Relaxed point defects in BaLi2Bi2 (I4/mmm)

Each is one defect in a periodic cell, named by the atoms that it adds and removes. Nearby atoms may have rearranged, and its site needn't be the most stable one. Unless it was free, the lattice is the bulk crystal's, which may come from another functional.

One Li vacancy (Ba10Bi20Li19), relaxed in r2SCAN:
49
Lattice="-9.8043 4.9021 0 -4.9021 4.9021 -12.1581 12.2553 -22.0596 18.2372" pbc="T T T"
Bi -12.232 7.342 -10.626
Li -4.892 2.536 -9.089
Li -7.352 4.887 -9.119
Bi -9.807 4.908 -7.603
Ba -7.354 2.456 -6.075
Bi -4.92 -0.01 -4.552
Bi -9.813 4.892 -4.546
Li -4.891 -2.46 -3.039
Li -7.37 -0.064 -3.009
Li -2.461 0.023 -3.029
Li -4.897 2.44 -3.042
Li -9.8 2.453 -3.035
Bi -7.341 -2.587 -1.544
Bi -2.436 -2.435 -1.525
Bi -7.346 2.435 -1.527
Ba -4.921 -4.904 -0.042
Ba -0.001 -4.906 0.002
Ba -4.895 -0.006 0.004
Bi -2.456 -7.367 1.53
Bi 2.45 -7.329 1.516
Bi -2.446 -2.476 1.534
Li 4.887 -12.254 3.043
Li 2.465 -9.811 3.02
Li 0.003 -7.351 3.046
Li -2.452 -4.923 3.037
Li -4.914 -2.451 3.042
Li -7.349 -0.002 3.048
Bi 0.002 -4.862 4.548
Bi 0.034 -9.796 4.575
Bi -4.89 -4.897 4.56
Ba 7.357 -17.138 6.123
Ba 2.453 -12.256 6.079
Ba -2.457 -7.379 6.124
Ba 2.442 -7.353 6.076
Bi 5.046 -14.719 7.634
Bi -0.163 -9.816 7.638
Bi 4.865 -9.805 7.619
Li 2.52 -14.7 9.104
Li 0.013 -12.263 9.117
Li 4.912 -12.264 9.121
Li 2.367 -9.792 9.102
Bi 7.361 -16.988 10.598
Bi 2.463 -12.242 10.631
Ba 4.932 -14.703 12.128
Ba 0.006 -14.694 12.159
Bi 7.349 -17.194 13.662
Li 4.909 -17.146 15.202
Li 2.464 -14.716 15.205
Bi 9.785 -19.595 16.731

One Ba vacancy (Ba9Bi20Li20), relaxed in r2SCAN:
49
Lattice="-9.8043 4.9021 0 -4.9021 4.9021 -12.1581 12.2553 -22.0596 18.2372" pbc="T T T"
Bi -12.227 7.296 -10.646
Li -4.916 2.537 -9.223
Li -7.265 4.895 -9.24
Bi -9.764 4.906 -7.622
Ba -7.344 2.461 -6.074
Ba -2.451 2.451 -6.079
Bi -4.865 0.024 -4.556
Bi -9.8 4.906 -4.581
Li -4.918 -2.427 -3.044
Li -7.315 -0.034 -3.026
Li -4.896 2.456 -3.02
Li -0.004 -2.357 -2.932
Li -2.363 0.001 -2.923
Bi -7.382 -2.506 -1.548
Bi -2.508 -2.517 -1.52
Bi -7.319 2.394 -1.514
Ba -4.92 -4.922 -0.034
Ba -0.006 -4.868 -0.003
Ba -4.851 -0.006 -0.003
Bi -2.464 -7.412 1.535
Bi 2.424 -7.371 1.499
Bi -2.509 -2.521 1.517
Li -2.451 -4.943 3.027
Li -4.931 -2.462 3.028
Li -7.326 -0.025 3.023
Li 4.875 -12.23 3.056
Li 2.479 -9.793 3.051
Li 0 -7.313 3.052
Bi 0.013 -4.844 4.544
Bi 0.058 -9.734 4.562
Bi -4.875 -4.884 4.58
Ba 2.4 -12.249 6.082
Ba -2.445 -7.387 6.082
Ba 2.469 -7.333 6.113
Bi 4.868 -14.649 7.593
Bi 0.057 -9.738 7.599
Bi 4.931 -9.75 7.627
Li -0.088 -12.257 9.002
Li -2.447 -9.898 9.011
Li 2.445 -14.711 9.099
Li 4.864 -12.222 9.105
Li 2.467 -9.828 9.123
Bi 2.414 -12.28 10.635
Bi 7.349 -17.162 10.66
Ba 4.893 -14.716 12.153
Bi 7.313 -17.162 13.702
Li 4.814 -17.15 15.319
Li 2.465 -14.792 15.302
Bi 9.776 -19.552 16.725

One Bi vacancy (Ba10Bi19Li20), relaxed in r2SCAN:
49
Lattice="-9.8043 4.9021 0 -4.9021 4.9021 -12.1581 12.2553 -22.0596 18.2372" pbc="T T T"
Bi -12.241 7.357 -10.612
Li -4.878 2.381 -9.257
Li -7.42 4.901 -9.256
Bi -9.699 4.91 -7.586
Ba -7.402 2.389 -6.002
Ba -12.202 7.304 -5.999
Bi -4.91 0.004 -4.518
Bi -9.777 4.872 -4.523
Li -7.382 -0.063 -3.051
Li -4.909 2.596 -3.129
Li -4.947 -2.462 -3.033
Li -0.029 -2.492 -3.042
Li -2.454 0 -3.046
Bi -7.372 2.423 -1.567
Bi -7.411 -2.536 -1.516
Bi -2.471 -2.427 -1.523
Ba -4.919 0.022 -0.065
Ba -9.789 4.911 -0.119
Ba -0.005 -4.913 -0.017
Ba -4.86 -4.843 0.073
Bi 2.461 -7.371 1.557
Bi -2.483 -7.342 1.575
Bi -2.426 -2.444 1.57
Li 4.74 -12.252 2.957
Li 2.46 -9.961 2.956
Li 0.002 -7.291 3.041
Li -7.286 0.002 3.045
Li -2.408 -4.892 3.073
Li -4.885 -2.427 3.069
Bi 0.007 -9.777 4.519
Bi -4.895 -4.904 4.52
Bi 0.059 -4.81 4.567
Ba 2.466 -12.262 5.964
Ba -2.472 -7.343 6.022
Ba 2.454 -7.379 6.07
Bi 4.904 -14.722 7.635
Bi -0.003 -9.812 7.629
Bi 4.871 -9.845 7.605
Li 0.092 -12.255 8.959
Li -2.451 -9.72 8.968
Li 4.829 -12.277 9.124
Li 2.437 -9.803 9.136
Li 2.458 -14.691 9.152
Bi 2.344 -12.236 10.664
Ba 4.852 -14.661 12.25
Bi 7.356 -17.162 13.276
Li 5.064 -17.162 15.104
Li 2.45 -14.711 15.209
Bi 9.799 -19.606 16.686
